Relaxed point defects in NaHf2N3 (P-3m1)

Each is one defect in a periodic cell, named by the atoms that it adds and removes. Nearby atoms may have rearranged, and its site needn't be the most stable one. Unless it was free, the lattice is the bulk crystal's, which may come from another functional.

One N vacancy (Hf24N35Na12), relaxed in r2SCAN:
71
Lattice="6.4763 0 -8.3157 -3.2381 5.6086 -8.3157 0 0 24.947" pbc="T T T"
N 3.238 5.601 -12.486
Hf 3.238 3.746 -11.067
N 1.622 4.696 -10.096
Na 4.857 2.8 -8.323
Na 3.235 5.572 -8.302
N 4.859 0.935 -6.56
N -0.001 3.74 -6.555
N 3.229 3.744 -6.576
Hf 3.24 1.876 -5.595
Hf -1.625 4.673 -5.595
Hf 1.617 4.674 -5.583
N 3.254 0.01 -4.159
N 1.613 2.809 -4.159
N 4.85 2.808 -4.17
Hf 4.799 0.902 -2.815
Hf 3.244 3.736 -2.751
Hf 1.608 0.93 -2.738
Hf 0.009 3.732 -2.738
N 3.258 1.861 -1.78
N -1.622 4.695 -1.78
N 1.623 4.671 -1.766
N 0 1.87 -1.748
Na 0.004 0.002 -0.007
Na 3.252 0.007 -0.011
Na 1.615 2.807 -0.007
Na 4.827 2.825 0.014
N 3.247 3.744 1.739
N 1.618 0.936 1.755
N 4.856 0.936 1.764
N -0.001 3.738 1.755
Hf 0 1.87 2.735
Hf 3.235 1.876 2.725
Hf -1.623 4.668 2.725
Hf 1.623 4.669 2.72
N 1.626 2.808 4.145
N 3.222 0.008 4.157
N 6.47 0.004 4.158
N 0.001 5.59 4.157
Hf 1.676 0.901 5.501
Hf 0 3.806 5.501
Hf 4.868 0.93 5.579
Hf 3.232 3.735 5.565
N 3.218 1.861 6.535
N -1.601 4.661 6.535
N 1.602 4.661 6.535
Na 3.225 0.009 8.304
Na 1.652 2.82 8.329
Na -0.001 5.593 8.304
N 1.619 0.933 10.079
N 4.857 0.934 10.077
N 0.002 3.74 10.079
N 3.238 3.729 10.055
Hf 3.239 1.868 11.049
Hf -1.618 4.676 11.049
Hf 1.626 4.673 11.04
Hf 0 1.87 11.053
N -1.613 2.808 12.474
N 1.619 2.797 12.474
N 4.857 2.797 12.472
Hf 1.617 0.947 13.894
Hf 4.859 0.946 13.893
Hf -0.009 3.732 13.894
N 0 1.87 14.885
N 3.238 1.874 14.865
N -1.623 4.672 14.865
Na -0.001 0.003 16.63
Na -1.616 2.804 16.63
Na 1.617 2.802 16.63
N 1.62 0.935 18.392
Hf 0 1.87 19.369
N 0.007 0.004 20.788
